Relaxed structures from a DFT study of an O vacancy holding one H in amorphous In-Ga-Zn oxide (In:Ga:Zn = 4:1:1)

They can include metastable forms and reference structures, such as a clean host or a free molecule. Learned potentials proposed many of the starting structures, and made any amorphous part.

A periodic cell (Ga12HIn48O101Zn12, charge +1), relaxed in HSE06:
174
Lattice="13.1759 0 0 0 13.1759 0 0 0 13.1759" pbc="T T T"
O 1.517 6.711 0.131
In 7.998 10.328 0.078
O 4.008 11.347 0.182
In 10.722 12.52 0.287
O 2.696 1.459 0.363
O 0.857 9.401 0.39
O 6.287 8.834 0.502
O 9.118 5.736 0.625
In 7.549 7.124 0.564
O 5.165 0.711 0.777
O 1.291 12.474 0.896
O 12.081 4.793 0.995
O 8.978 8.755 0.953
O 12.097 7.355 1.105
O 11.841 10.975 1.087
O 6.551 11.435 1.123
O 7.975 1.248 1.163
O 11.06 1.366 1.154
In 10.961 9.077 1.152
O 0.836 2.831 1.265
Ga 0.463 10.941 1.413
O 4.337 3.329 1.537
O 3.248 9.267 1.544
O 9.181 11.834 1.477
In 3.316 12.857 1.517
O 3.743 6.354 1.632
In 2.121 7.677 1.939
In 5.13 10.008 1.861
In 6.112 2.189 1.968
Ga 2.595 2.605 1.953
Zn 7.41 12.721 2.227
Zn 9.399 1.876 2.345
In 12.201 3.018 2.303
Ga 12.321 6.072 2.481
In 8.861 5.081 2.588
O 7.218 6.446 2.602
O 7.493 3.441 2.819
O 10.245 3.522 2.935
In 4.316 4.999 2.997
O 3.05 1.151 3.125
O 0.746 6.857 3.143
O 4.129 11.618 3.129
O 0.918 10.675 3.17
O 10.939 9.597 3.26
O 2.474 3.874 3.4
O 10.644 6.35 3.371
In 9.815 11.361 3.373
O 6.351 0.716 3.568
O 12.723 4.608 3.745
O 5.69 8.922 3.698
O 9.535 0.584 3.84
O 12.403 1.753 3.92
Ga 7.013 7.574 3.989
O 7.886 11.547 4.041
Zn 2.647 10.726 4.117
O 8.345 8.772 4.409
In 1.458 5.495 4.538
In 10.255 8.041 4.496
O 11.411 11.972 4.547
O 5.217 4.071 4.572
Zn 10.774 4.609 4.586
In 12.649 10.31 4.552
Ga 11.197 0.603 4.666
O 3.604 6.231 4.738
In 4.665 13.028 4.653
In 2.62 2.317 4.871
In 7.19 3.55 4.865
O 8.806 4.962 4.88
O 2.518 8.974 4.904
Zn 4.238 8.128 4.964
In 7.861 0.237 5.162
In 6.817 10.193 5.202
O 12.161 8.435 5.37
In 12.909 2.742 5.703
O 6.663 6.921 5.714
O 1.142 1.153 5.825
O 4.271 1.576 5.823
O 3.193 11.793 5.814
O 1.502 3.853 5.914
O 6.195 12.244 5.991
O 7.84 2.055 6.099
O 11.369 1.442 6.329
O 11.741 4.458 6.306
In 4.788 5.223 6.337
O 5.187 9.407 6.308
O 1.028 6.514 6.386
O 0.395 10.733 6.421
O 10.002 7.282 6.564
In 1.471 8.631 6.598
In 8.321 5.816 6.734
O 9.183 12.725 6.738
In 12.18 6.953 6.806
O 6.688 4.446 6.875
In 1.637 12.689 6.899
O 7.848 9.628 7.148
Zn 3.934 10.558 7.255
Ga 4.049 2.041 7.614
Zn 1.731 4.856 7.585
O 4.568 6.822 7.61
In 6.219 8.072 7.582
Ga 8.739 11.232 7.648
O 10.29 10.207 7.653
O 3.751 3.874 7.761
Ga 9.357 8.553 7.8
Zn 12.188 10.287 7.764
Zn 5.939 12.761 7.846
In 10.261 0.957 7.912
In 7.387 2.875 8.007
O 9.271 4.42 8.04
Ga 11.103 4.415 8.023
O 2.862 0.831 8.242
O 13.151 8.493 8.153
O 5.74 1.496 8.342
O 2.751 9.157 8.254
O 7.994 7.145 8.43
O 11.893 5.973 8.581
O 4.578 11.648 8.773
O 1.3 11.861 8.768
O 7.476 11.827 8.899
O 8.792 1.722 9.087
O 1.244 3.656 9.136
O 2.044 6.153 9.145
O 11.936 0.517 9.324
O 11.312 3.106 9.274
In 3.695 7.491 9.387
O 5.548 8.732 9.514
O 9.89 8.408 9.592
In 1.221 9.795 9.573
Zn 6.019 10.659 9.672
In 0.157 6.681 9.832
O 12.302 10.614 9.845
In 3.008 12.754 9.919
In -0.001 2.337 9.974
O 7.269 3.779 9.987
In 3.027 4.285 10.029
H 11.301 0.498 10.065
In 9.354 3.661 10.181
Ga 8.774 7.053 10.206
Zn 5.785 1.501 10.286
In 8.767 12.838 10.376
In 0.059 12.32 10.543
O 4.374 5.826 10.56
O 1.298 0.816 10.841
O 4.611 3.067 10.755
O 9.706 5.629 10.9
O 0.842 8.28 10.938
In 10.71 9.786 10.867
O 1.977 11.097 11.094
O 4.462 0.339 11.192
In 6.046 4.659 11.336
O 7.181 0.574 11.487
O 7.811 7.765 11.561
In 5.843 8.457 11.641
O 6.503 10.65 11.557
O 12.677 5.992 11.713
O 3.728 8.268 11.688
O 9.413 2.575 11.966
O 12.85 2.832 11.992
O 9.587 11.159 11.984
O 12.152 0.051 12.133
O 2.579 4.382 12.174
O 11.386 8.425 12.233
In 5.645 12.355 12.523
Ga 7.828 1.928 12.631
Zn 11.142 2.215 12.607
In 4.324 2.262 12.643
Ga 0.094 7.85 12.648
In 10.824 6.111 12.726
O 5.846 6.21 12.688
In 3.622 6.25 12.691
In 2.722 9.879 12.667
O 6.402 3.074 12.823
In 0.645 4.598 12.936
In 0.742 1.081 12.965

A periodic cell (Ga12HIn48O101Zn12, charge +1), relaxed in r2SCAN:
174
Lattice="13.1759 0 0 0 13.1759 0 0 0 13.1759" pbc="T T T"
O 1.52 6.647 0.128
In 7.977 10.321 0.064
In 10.628 12.532 0.09
O 4.03 11.346 0.295
O 2.665 1.485 0.391
O 6.275 8.84 0.53
O 0.878 9.317 0.459
O 11.819 1.125 0.648
In 7.547 7.136 0.592
O 9.094 5.734 0.661
O 5.123 0.734 0.806
O 11.86 10.988 0.76
O 1.3 12.446 0.817
O 12.042 4.769 0.961
O 8.976 8.76 0.976
O 12.096 7.326 1.106
In 10.977 9.08 1.096
O 0.895 3.011 1.236
O 6.568 11.466 1.158
O 7.92 1.27 1.264
Ga 0.438 10.942 1.352
O 9.209 11.74 1.43
O 4.343 3.401 1.527
O 3.755 6.404 1.647
O 3.256 9.264 1.619
In 3.283 12.888 1.562
In 2.069 7.688 1.934
In 5.133 10.051 1.902
In 6.031 2.179 2.02
Ga 2.601 2.686 1.962
In 12.167 2.93 2.129
Zn 7.44 12.725 2.267
Ga 12.317 5.999 2.455
Zn 9.037 2.061 2.616
In 8.848 5.109 2.629
O 7.152 6.421 2.643
O 7.483 3.414 2.893
O 10.253 3.484 2.86
In 4.373 5.068 3.016
O 3.092 1.232 3.131
O 0.701 6.82 3.147
O 0.898 10.747 3.129
O 11.021 9.601 3.193
O 4.121 11.647 3.203
In 9.813 11.318 3.339
O 2.519 3.937 3.422
O 10.658 6.307 3.383
O 6.366 0.733 3.654
O 12.466 1.63 3.707
O 12.717 4.482 3.742
O 5.704 8.945 3.732
O 9.498 0.571 3.767
Ga 7.013 7.588 4.016
O 7.897 11.553 4.061
Zn 2.617 10.778 4.156
O 8.373 8.784 4.393
In 1.501 5.518 4.54
In 10.291 8.047 4.467
Ga 11.191 0.634 4.55
O 5.161 4.024 4.611
Zn 10.773 4.564 4.579
In 12.672 10.343 4.555
O 11.373 11.985 4.554
O 3.652 6.282 4.757
In 4.689 13.017 4.751
In 2.718 2.381 4.908
O 8.811 4.895 4.888
O 2.472 8.995 4.865
In 7.135 3.514 4.953
Zn 4.218 8.189 4.963
In 7.938 0.21 5.233
In 6.825 10.204 5.24
O 12.145 8.473 5.405
In 12.93 2.811 5.461
O 6.682 6.92 5.739
O 1.155 1.21 5.759
O 4.306 1.563 5.922
O 1.526 3.887 5.922
O 3.159 11.842 5.896
O 11.168 1.776 6.028
O 6.279 12.239 6.085
O 7.878 2.033 6.162
O 11.777 4.608 6.284
O 5.156 9.44 6.326
In 4.795 5.238 6.383
O 1.066 6.532 6.389
O 0.406 10.749 6.429
O 9.978 7.266 6.537
In 1.513 8.647 6.632
In 8.324 5.79 6.747
In 12.184 6.9 6.776
O 9.333 12.795 6.807
O 6.691 4.407 6.929
In 1.54 12.796 6.972
O 7.846 9.689 7.183
Zn 3.933 10.622 7.324
Zn 1.722 4.906 7.583
O 4.551 6.848 7.636
In 6.205 8.098 7.6
O 10.313 10.187 7.623
Ga 4.055 2.022 7.709
Zn 12.203 10.176 7.699
Ga 8.821 11.282 7.656
O 3.771 3.868 7.798
Ga 9.348 8.549 7.765
In 10.532 1.146 7.865
Zn 6.037 12.774 7.924
O 9.276 4.33 8.03
Ga 11.124 4.412 7.988
In 7.473 2.802 8.07
O 13.169 8.451 8.164
O 2.772 9.2 8.274
O 2.807 0.886 8.391
O 5.782 1.481 8.386
O 7.973 7.131 8.428
O 12.498 0.697 8.466
O 11.848 5.976 8.604
O 4.695 11.686 8.811
O 1.314 11.827 8.807
O 1.258 3.761 9.139
O 7.752 11.864 9.077
O 8.967 1.505 9.201
O 11.309 3.048 9.202
O 2.076 6.205 9.154
In 3.707 7.546 9.437
O 9.931 8.34 9.529
O 5.584 8.783 9.534
In 1.233 9.837 9.648
Zn 6.12 10.706 9.719
In 0.096 2.277 9.789
In 0.157 6.699 9.808
O 12.265 10.574 9.779
O 7.339 3.687 10
In 3.094 4.326 9.991
In 12.782 12.538 10.036
In 2.942 12.69 10.034
In 9.418 3.664 10.217
Ga 8.762 7.062 10.199
Zn 5.76 1.473 10.326
O 4.469 5.835 10.54
In 8.884 12.956 10.608
O 4.657 3.071 10.728
In 10.716 9.699 10.832
O 1.047 0.59 10.943
O 9.683 5.639 10.905
O 0.808 8.29 10.966
O 2.355 10.906 11.042
O 11.087 0.115 11.115
O 4.393 0.377 11.257
In 6.108 4.625 11.347
O 7.133 0.622 11.486
O 7.853 7.828 11.57
O 6.46 10.664 11.609
O 12.673 5.98 11.695
O 3.746 8.194 11.726
In 5.851 8.446 11.653
O 9.46 11.085 11.747
O 12.904 2.819 11.823
O 9.432 2.765 12.096
Zn 11.161 1.993 12.16
O 2.661 4.335 12.157
O 11.359 8.363 12.221
H 9.204 0.354 12.605
In 4.286 2.316 12.642
In 5.613 12.383 12.563
Ga 7.882 1.916 12.692
In 10.81 6.051 12.733
In 3.662 6.209 12.713
O 5.899 6.193 12.703
Ga 0.093 7.789 12.655
In 2.784 9.837 12.737
O 6.426 3.062 12.852
In 0.661 4.566 12.858
In 0.692 1.116 13.023

A periodic cell (Ga12HIn48O101Zn12, charge +1), relaxed in HSE06:
174
Lattice="13.1759 0 0 0 13.1759 0 0 0 13.1759" pbc="T T T"
O 1.526 6.677 0.12
In 7.973 10.326 0.057
In 10.628 12.525 0.1
O 4.019 11.34 0.305
O 2.661 1.489 0.378
O 0.898 9.357 0.424
O 6.281 8.834 0.517
O 9.122 5.761 0.648
In 7.553 7.135 0.566
O 11.822 1.116 0.653
O 5.12 0.72 0.814
O 11.857 10.985 0.768
O 1.29 12.462 0.835
O 8.985 8.769 0.925
O 12.066 4.799 0.963
O 12.113 7.359 1.11
In 10.973 9.087 1.097
O 0.894 3.012 1.233
O 6.567 11.453 1.153
O 7.912 1.278 1.261
Ga 0.439 10.947 1.349
O 9.212 11.744 1.442
O 4.347 3.363 1.559
O 3.744 6.344 1.646
O 3.286 9.217 1.588
In 3.272 12.883 1.56
In 2.099 7.657 1.924
In 5.136 10.04 1.896
In 6.042 2.168 2.032
Ga 2.594 2.668 1.96
In 12.187 2.966 2.148
Zn 7.444 12.718 2.259
Ga 12.33 6.029 2.453
Zn 9.041 2.072 2.614
In 8.867 5.118 2.606
O 7.223 6.46 2.627
O 10.26 3.504 2.83
O 7.495 3.419 2.89
In 4.335 5.03 3.036
O 3.026 1.204 3.118
O 0.739 6.805 3.14
O 0.889 10.729 3.129
O 11.008 9.606 3.193
O 4.112 11.647 3.199
In 9.805 11.31 3.342
O 2.509 3.899 3.445
O 10.667 6.331 3.376
O 6.356 0.72 3.645
O 12.44 1.673 3.735
O 12.713 4.51 3.741
O 5.722 8.951 3.73
O 9.486 0.594 3.782
Ga 7.041 7.604 4.007
O 7.909 11.558 4.079
Zn 2.612 10.77 4.161
O 8.395 8.801 4.397
In 1.487 5.494 4.549
In 10.299 8.054 4.469
O 11.369 11.994 4.524
Ga 11.178 0.639 4.551
O 5.214 4.066 4.609
Zn 10.785 4.594 4.567
In 12.663 10.354 4.552
In 4.696 13.002 4.748
O 3.639 6.257 4.767
In 2.634 2.313 4.896
In 7.168 3.545 4.946
O 8.825 4.916 4.881
O 2.505 8.999 4.904
Zn 4.238 8.168 4.971
In 7.932 0.22 5.234
In 6.846 10.201 5.246
O 12.147 8.479 5.393
In 12.893 2.799 5.51
O 6.716 6.944 5.731
O 1.102 1.173 5.788
O 4.253 1.552 5.888
O 1.489 3.855 5.92
O 3.174 11.833 5.897
O 11.154 1.751 6.05
O 6.278 12.248 6.075
O 7.842 2.041 6.157
O 11.762 4.594 6.295
O 5.192 9.432 6.329
In 4.798 5.218 6.383
O 1.057 6.523 6.383
O 0.405 10.756 6.413
O 9.994 7.28 6.543
In 1.517 8.636 6.634
In 8.334 5.807 6.739
In 12.194 6.92 6.776
O 9.315 12.802 6.812
O 6.706 4.426 6.924
In 1.57 12.763 6.967
O 7.862 9.701 7.183
Zn 3.955 10.599 7.324
Zn 1.723 4.866 7.588
O 4.576 6.838 7.621
In 6.221 8.089 7.598
O 10.322 10.199 7.636
Ga 4.05 2.015 7.681
Zn 12.216 10.187 7.706
Ga 8.829 11.287 7.665
O 3.766 3.858 7.778
Ga 9.358 8.562 7.769
In 10.502 1.146 7.875
Zn 6.034 12.78 7.918
O 9.268 4.356 8.033
Ga 11.11 4.441 8.002
In 7.466 2.823 8.067
O 0.005 8.463 8.149
O 2.769 9.18 8.277
O 2.839 0.844 8.368
O 5.778 1.495 8.376
O 7.989 7.144 8.416
O 12.438 0.728 8.527
O 11.881 5.99 8.592
O 4.713 11.676 8.803
O 1.296 11.835 8.81
O 1.286 3.704 9.146
O 7.777 11.865 9.092
O 8.954 1.517 9.198
O 11.289 3.095 9.23
O 2.072 6.185 9.156
In 3.719 7.517 9.415
O 9.911 8.369 9.543
O 5.585 8.766 9.526
In 1.247 9.846 9.648
Zn 6.131 10.697 9.717
In 0.053 2.296 9.819
In 0.17 6.707 9.813
O 12.274 10.582 9.799
O 7.328 3.712 9.994
In 3.079 4.318 10.014
In 12.768 12.546 10.045
In 2.935 12.69 10.031
In 9.401 3.681 10.224
Ga 8.765 7.066 10.193
Zn 5.742 1.467 10.319
O 4.462 5.819 10.527
In 8.882 12.961 10.624
O 4.631 3.06 10.757
In 10.726 9.706 10.841
O 9.699 5.652 10.897
O 0.801 8.302 10.949
O 1.022 0.59 10.95
O 2.389 10.899 11.024
O 11.069 0.092 11.133
O 4.392 0.355 11.256
In 6.085 4.614 11.345
O 7.128 0.618 11.487
O 7.819 7.79 11.553
In 5.847 8.449 11.646
O 6.449 10.661 11.614
O 12.683 5.99 11.693
O 3.757 8.184 11.72
O 12.889 2.822 11.841
O 9.456 11.073 11.75
O 9.411 2.75 12.078
Zn 11.143 1.982 12.183
O 2.636 4.379 12.154
O 11.372 8.372 12.222
H 9.197 0.337 12.615
In 5.599 12.368 12.569
Ga 7.865 1.913 12.689
In 4.307 2.279 12.66
In 10.829 6.078 12.722
In 3.667 6.213 12.711
O 5.889 6.172 12.701
Ga 0.106 7.819 12.654
In 2.799 9.829 12.724
O 6.409 3.053 12.842
In 0.656 4.58 12.86
In 0.685 1.121 13.027
